Relaxed surfaces of Tl2SiSe3 (P-1)

Miller indices refer to the conventional cell with roughly a = 6.9 Å, b = 6.9 Å, c = 8.7 Å, alpha = 90.5°, beta = 111.7°, gamma = 113.7°. A slab's termination, or an adsorbate's site, needn't be the most stable one. Unless it was free, the lattice is the bulk crystal's, which may come from another functional.

A (100) slab (12 Se, 4 Si and 8 Tl atoms), relaxed in r2SCAN+rVV10:
24
Lattice="6.8019 0 0 0.1579 8.6915 0 0 0 24.696" pbc="T T F"
Tl 3.986 0.456 7.382
Se 0.66 8.124 7.839
Se 6.038 2.958 8.034
Tl 1.869 4.686 8.05
Si 0.489 1.433 9.04
Se 4.373 6.662 9.382
Se 2.572 2.088 9.569
Si 6.479 7.295 9.783
Se 0.941 5.778 10.832
Tl 5.034 4.061 10.865
Se 6.306 0.593 10.98
Tl 2.918 8.24 11.707
Tl 1.364 3.018 12.989
Se 4.62 1.974 13.716
Tl 6.05 7.197 13.831
Se 3.34 5.481 13.864
Si 4.605 3.964 14.913
Se 1.551 0.479 15.127
Se 6.71 4.597 15.314
Si 3.635 1.135 15.656
Tl 2.412 6.573 16.646
Se 5.046 8.301 16.662
Se 3.621 3.134 16.857
Tl 0.138 2.111 17.314

A (-111) slab (18 Se, 6 Si and 12 Tl atoms), relaxed in r2SCAN+rVV10:
36
Lattice="7.5592 0 0 0.811 8.8569 0 0 0 28.3714" pbc="T T F"
Se 7.67 5.948 7.324
Se 0.952 0.529 7.67
Tl 5.218 8.061 7.697
Tl 2.201 3.83 8.236
Se 5.248 2.326 8.384
Si 1.21 7.347 8.639
Si 7.057 1.394 9.273
Se 3.008 6.468 9.684
Tl 5.954 4.804 10.002
Se 7.294 8.209 10.243
Se 0.597 2.674 10.769
Tl 3.01 0.617 10.866
Se 3.877 3.579 12.411
Tl 1.449 5.718 12.398
Se 5.568 6.945 12.939
Tl 6.071 1.435 13.204
Se 2.291 8.713 13.545
Si 4.961 4.895 13.851
Si 4.082 7.782 14.521
Se 6.752 3.964 14.826
Tl 2.161 2.386 15.167
Se 3.475 5.732 15.432
Se 4.354 0.242 15.961
Tl 7.594 6.96 15.973
Tl 5.222 3.204 17.506
Se 7.635 1.146 17.603
Se 1.749 4.468 18.129
Tl 3.089 7.873 18.369
Se 6.035 6.21 18.688
Si 1.175 2.427 19.098
Si 7.833 5.331 19.732
Se 2.983 1.495 19.988
Tl 6.842 8.848 20.135
Se 7.28 3.292 20.701
Tl 3.824 4.617 20.674
Se 1.373 6.73 21.048

A (010) slab (18 Se, 6 Si and 12 Tl atoms), relaxed in r2SCAN+rVV10:
36
Lattice="6.8784 0 0 -3.1823 8.0895 0 0 0 33.5971" pbc="T T F"
Tl 2.33 7.575 7.683
Se 0.254 2.064 8.166
Tl 0.128 4.949 9.277
Se 3.765 5.127 9.274
Si 0.181 1.492 10.299
Se 5.259 0.037 10.692
Se -1.334 8.057 10.882
Si 3.781 6.56 10.982
Tl 3.539 2.985 11.612
Se 0.131 3.163 11.787
Se 3.652 5.706 13.043
Tl 0.498 6.174 13.361
Tl 0.701 0.71 14.053
Se 4.418 1.154 14.424
Se 1.142 3.853 15.472
Tl 4.481 3.929 15.732
Si 4.253 0.352 16.508
Se -0.676 6.91 16.615
Se 2.771 6.92 16.982
Si 1.024 5.388 17.089
Tl 0.797 1.811 17.865
Se 4.135 1.888 18.125
Se 0.86 4.586 19.173
Tl 4.577 5.03 19.544
Tl 1.597 7.655 20.236
Se 1.625 0.034 20.554
Se 5.146 2.577 21.81
Tl 1.738 2.755 21.985
Si -1.686 7.269 22.615
Se 3.429 5.772 22.715
Se 0.019 5.703 22.906
Si 5.097 4.249 23.298
Se 1.512 0.613 24.323
Tl 5.15 0.791 24.32
Se 5.023 3.676 25.431
Tl -0.235 6.255 25.914

A (001) slab (12 Se, 4 Si and 8 Tl atoms), relaxed in r2SCAN+rVV10:
24
Lattice="6.8784 0 0 2.6486 6.265 0 0 0 31.9571" pbc="T T F"
Tl 2.151 4.256 7.446
Se 7.111 0.582 8.654
Se 2.632 3.452 10.219
Si 2.763 5.675 10.531
Tl 6.28 3.183 10.723
Se 5.231 0.179 11.859
Se 4.451 6.116 12.073
Si 6.919 0.553 13.404
Tl 3.316 2.995 13.395
Se 7.059 2.759 13.809
Tl 6.142 5.753 15.149
Se 2.539 5.544 15.235
Se 3.806 2.238 16.723
Tl 7.081 2.029 16.808
Se 6.164 5.023 18.148
Si 3.656 0.964 18.553
Tl 3.029 4.787 18.563
Se 1.894 1.666 19.885
Se 5.343 1.338 20.098
Tl 6.943 4.599 21.234
Si 3.582 2.107 21.426
Se 3.712 4.33 21.738
Se 3.463 0.935 23.304
Tl 4.194 3.526 24.511

A (1-20) slab (24 Se, 8 Si and 16 Tl atoms), relaxed in r2SCAN+rVV10 with the first 24 atoms held:
48
Lattice="8.693 0 0 -3.5334 11.6628 0 0 0 29.6321" pbc="T T F"
Tl 4.033 1.198 11.786
Tl 5.577 9.108 12.218
Se 3.073 11.272 12.3
Se 1.896 3.98 12.415
Si 3.929 5.104 12.584
Se -0.367 7.017 12.55
Se 5.403 3.858 13.705
Si 1.107 5.771 13.67
Se 3.14 6.895 13.84
Tl 8.152 1.767 14.037
Se -1.57 11.265 13.955
Tl 1.003 9.677 14.469
Tl 6.551 6.635 15.163
Tl 2.936 2.882 15.595
Se 0.431 5.047 15.677
Se 4.414 9.417 15.792
Se 5.684 0.791 15.928
Si -2.246 10.541 15.962
Si 3.625 11.208 17.048
Se -0.772 9.295 17.082
Se 0.499 0.67 17.217
Se 4.481 5.04 17.332
Tl 1.977 7.204 17.414
Tl 7.054 3.452 17.846
Se 1.912 0.542 7.215
Tl 1.106 10.869 7.704
Tl 0.103 2.862 8.034
Se 4.54 10.102 9.073
Se 5.939 1.623 9.164
Si -2.124 11.279 9.161
Se -0.564 10.082 10.201
Si 7.312 0.264 10.277
Se 0.662 1.315 10.612
Se 4.609 5.903 10.629
Tl 2.215 8.193 10.963
Tl 7.121 4.361 11.143
Tl 3.967 0.288 18.489
Tl 5.339 8.119 18.669
Se 1.733 3.335 19.02
Se 2.945 10.409 19.003
Si 3.775 4.386 19.355
Se -0.575 6.23 19.431
Se 5.148 3.027 20.468
Si 0.985 5.033 20.471
Se 3.014 6.21 20.559
Tl 2.291 1.788 21.598
Tl 6.448 5.443 21.928
Se 0.482 4.108 22.417

A (110) slab (18 Se, 6 Si and 12 Tl atoms), relaxed in r2SCAN+rVV10:
36
Lattice="8.693 0 0 2.3945 11.1481 0 0 0 28.17" pbc="T T F"
Tl 10.931 10.453 7.309
Se 5.894 0.103 8.874
Se 4.362 9.027 9.045
Se 0.649 1.346 9.529
Tl 3.991 2.228 10.339
Si 7.307 0.683 10.487
Tl 7.02 8.805 10.605
Si 3.819 10.523 10.572
Tl 8.253 4.566 10.856
Se 10.511 9.987 11.633
Se 6.591 2.195 11.972
Se 5.363 10.992 12.129
Se 5.679 5.931 12.403
Se 1.93 3.598 12.74
Se 9.205 7.02 13.002
Tl 3.883 8.076 13.781
Tl 0.406 1.135 13.932
Si 7.168 6.45 13.971
Si 1.278 5.172 14.199
Tl 8.04 10.486 14.238
Tl 4.563 3.546 14.389
Se 7.934 4.601 15.168
Se 6.516 8.023 15.43
Se 2.767 5.69 15.767
Se 3.083 0.63 16.041
Se 10.547 9.426 16.198
Se 6.628 1.634 16.537
Tl 8.886 7.055 17.314
Si 4.627 1.099 17.598
Tl 1.425 2.817 17.565
Si 9.832 10.939 17.683
Tl 4.455 9.393 17.831
Se 7.797 10.275 18.641
Se 4.083 2.594 19.125
Se 0.158 0.37 19.296
Tl 6.207 1.169 20.861

A (1-11) slab (18 Se, 6 Si and 12 Tl atoms), relaxed in r2SCAN+rVV10 with the first 20 atoms held:
36
Lattice="7.5592 0 0 0.6726 10.9194 0 0 0 31.2366" pbc="T T F"
Se 6.321 8.712 12.478
Si 7.882 6.997 12.697
Se 0.709 0.978 13.132
Se 6.87 5.119 13.354
Se 3.45 3.512 13.734
Se 2.052 7.653 13.957
Si 2.439 1.635 14.391
Se 4.672 10.839 14.611
Tl 5.058 7.3 15.497
Tl 5.96 2.661 15.628
Tl 8.07 9.88 15.609
Tl 1.413 5.241 15.74
Se 1.8 1.703 16.626
Si 4.033 10.907 16.846
Se 4.419 4.888 17.28
Se 3.022 9.029 17.503
Se 7.16 7.422 17.882
Se 5.09 0.644 18.105
Si 6.149 5.545 18.54
Se 7.709 3.829 18.759
Tl 5.489 10.639 7.875
Se 5.159 7.973 9.052
Se 7.902 10.5 9.546
Si 6.946 8.612 10.213
Se 0.978 6.914 10.471
Tl 1.254 3.458 11.517
Tl 2.828 9.706 11.48
Tl 4.268 6.286 11.739
Tl 2.203 6.256 19.497
Tl 5.217 9.083 19.72
Tl 3.643 2.835 19.757
Se 5.493 5.628 20.766
Si 7.084 3.929 21.023
Se 6.128 2.041 21.69
Se 1.312 4.568 22.184
Tl 0.982 1.902 23.362

A (10-2) slab (18 Se, 6 Si and 12 Tl atoms), relaxed in r2SCAN+rVV10 with the first 20 atoms held:
36
Lattice="6.8019 0 0 -1.2871 12.1181 0 0 0 30.7133" pbc="T T F"
Se 2.309 6.057 12.256
Si 3.363 8.123 12.426
Se 0.862 0.265 13.027
Se 5.452 7.845 13.179
Se 4.344 2.041 13.38
Se 2.133 9.621 13.532
Si 6.433 1.763 14.133
Se 0.685 3.829 14.303
Tl 4.22 4.841 15.142
Tl 4.804 10.055 15.205
Tl 1.026 7.166 15.509
Tl 2.897 0.261 15.571
Se 6.433 1.274 16.41
Si 0.684 3.34 16.581
Se 3.698 7.6 17.181
Se 2.773 3.062 17.334
Se 0.379 9.376 17.534
Se 6.256 4.838 17.686
Si 2.468 9.098 18.287
Se 3.521 11.164 18.457
Tl 0.799 4.257 7.888
Se 3.489 4.984 8.879
Se 0.233 6.795 9.247
Si 2.337 6.536 9.968
Se 3.393 8.612 10.15
Tl 0.042 9.508 10.992
Tl 5.473 5.044 11.508
Tl 3.63 11.841 11.614
Tl 2.201 5.38 19.099
Tl 1.645 0.059 19.205
Tl 5.788 7.713 19.721
Se 2.438 8.609 20.564
Si 3.494 10.685 20.745
Se 5.598 10.426 21.466
Se 3.629 0.119 21.834
Tl 6.319 0.846 22.825

A (210) slab (30 Se, 10 Si and 20 Tl atoms), relaxed in r2SCAN+rVV10 with the first 32 atoms held:
60
Lattice="8.693 0 0 2.2709 17.3231 0 0 0 29.5775" pbc="T T F"
Tl 8.028 10.982 11.748
Tl 3.91 8.661 11.801
Se 2.885 0.211 11.909
Si 7.159 7.013 12.31
Si 1.287 5.805 12.719
Se 5.561 12.608 13.121
Tl 4.536 4.158 13.229
Tl 0.418 1.836 13.282
Se 6.483 8.808 13.464
Se 9.068 13.838 13.526
Se 7.947 5.39 13.777
Se 1.84 10.42 13.84
Tl 5.634 0.069 14.022
Tl 3.786 15.071 14.075
Se 2.761 6.62 14.183
Si 7.035 13.423 14.584
Si 9.857 12.215 14.993
Se 3.166 1.694 15.394
Tl 4.412 10.567 15.502
Tl 8.987 8.246 15.556
Se 6.359 15.217 15.738
Se 6.674 2.924 15.8
Se 7.824 11.799 16.051
Se 10.409 16.829 16.113
Tl 1.392 4.157 16.349
Tl 5.51 6.478 16.296
Se 2.638 13.029 16.457
Si 4.641 2.509 16.858
Si 7.462 1.301 17.267
Se 3.043 8.104 17.668
Tl 8.863 14.655 17.83
Tl 4.289 16.976 17.776
Tl 2.116 15.947 7.257
Se 8.134 17.037 8.596
Se 0.612 1.103 8.992
Se 4.262 14.963 9.252
Tl 3.959 2.061 9.57
Tl 8.125 4.553 9.633
Si 7.27 0.627 10.051
Si 3.664 16.727 10.435
Se 5.643 6.191 10.91
Tl 6.865 15.079 10.892
Se 6.536 2.409 11.19
Se 9.186 7.411 11.224
Se 1.942 3.994 11.583
Se 10.352 16.394 11.557
Se 3.986 4.32 17.994
Se 6.54 9.244 18.021
Se 5.435 0.903 18.353
Se 8.085 5.905 18.388
Se 0.285 2.123 18.667
Tl 10.026 10.558 18.686
Si 4.535 8.911 19.142
Si 7.351 7.687 19.526
Tl 6.496 3.761 19.945
Tl 1.968 6.253 20.008
Se 3.937 10.674 20.326
Se 5.315 7.212 20.586
Se 8.758 8.6 20.982
Tl 6.083 9.69 22.32

A (111) slab (36 Se, 12 Si and 24 Tl atoms), relaxed in r2SCAN+rVV10:
72
Lattice="11.1347 0 0 -3.9219 10.7067 0 0 0 35.179" pbc="T T F"
Tl -3.203 9.346 7.819
Se 4.818 9.812 7.964
Tl 6.105 0.747 8.776
Se 0.129 1.487 9.37
Si 5.608 10.656 9.833
Se -0.677 10.073 9.94
Tl 8.396 3.678 10.287
Se 5.016 3.243 10.754
Si 1.399 0.197 10.864
Se 7.024 9.187 10.972
Se 7.937 0.748 11.201
Tl 2.032 3.987 11.33
Tl 4.7 0.383 12.43
Se 7.049 5.927 12.377
Si 5.455 4.256 12.683
Se 1.689 1.21 12.843
Se -1.039 3.835 12.884
Tl 4.056 8.077 12.973
Se 0.803 7.733 13.57
Se 3.642 5.03 13.75
Tl 9.81 0.838 13.783
Si 8.274 4.661 13.895
Tl -2.197 8.528 14.093
Se 6.694 2.98 14.19
Tl 0.58 4.909 15.247
Se 2.804 10.415 15.259
Si 1.213 8.73 15.516
Se 5.854 8.299 15.649
Se 8.677 5.704 15.821
Tl 3.657 1.861 15.857
Se 0.483 1.515 16.525
Tl 5.507 5.258 16.49
Se -0.596 9.517 16.581
Si 4.048 9.094 16.708
Se 2.461 7.418 16.986
Tl 8.574 2.336 17.134
Tl 7.494 9.284 18.045
Se 2.473 4.202 18.193
Si 0.886 2.527 18.471
Se 5.529 2.104 18.598
Tl -0.573 6.363 18.689
Se 4.45 10.105 18.654
Tl 1.276 9.76 19.322
Se 7.392 5.917 19.358
Se -0.921 3.322 19.53
Si 3.721 2.891 19.663
Se 2.129 1.206 19.92
Tl 4.353 6.712 19.932
Se -1.761 8.64 20.989
Tl 7.131 3.092 21.086
Si 7.794 6.959 21.284
Tl 10.18 0.076 21.396
Se 1.292 6.59 21.429
Se 4.13 3.887 21.609
Tl 0.878 3.543 22.206
Se 5.973 7.786 22.295
Se 3.244 10.41 22.336
Si -0.521 7.364 22.496
Tl 4.155 0.531 22.749
Se 9.019 5.693 22.802
Tl 2.902 7.633 23.849
Se 0.918 0.166 23.978
Se 9.044 2.433 24.207
Si 7.456 0.717 24.315
Se -0.082 8.378 24.425
Tl 7.672 7.943 24.892
Se 5.611 1.547 25.239
Si 10.46 0.964 25.346
Se 4.805 10.134 25.809
Tl 2.75 0.166 26.403
Se 0.115 1.808 27.215
Tl 8.137 2.274 27.36
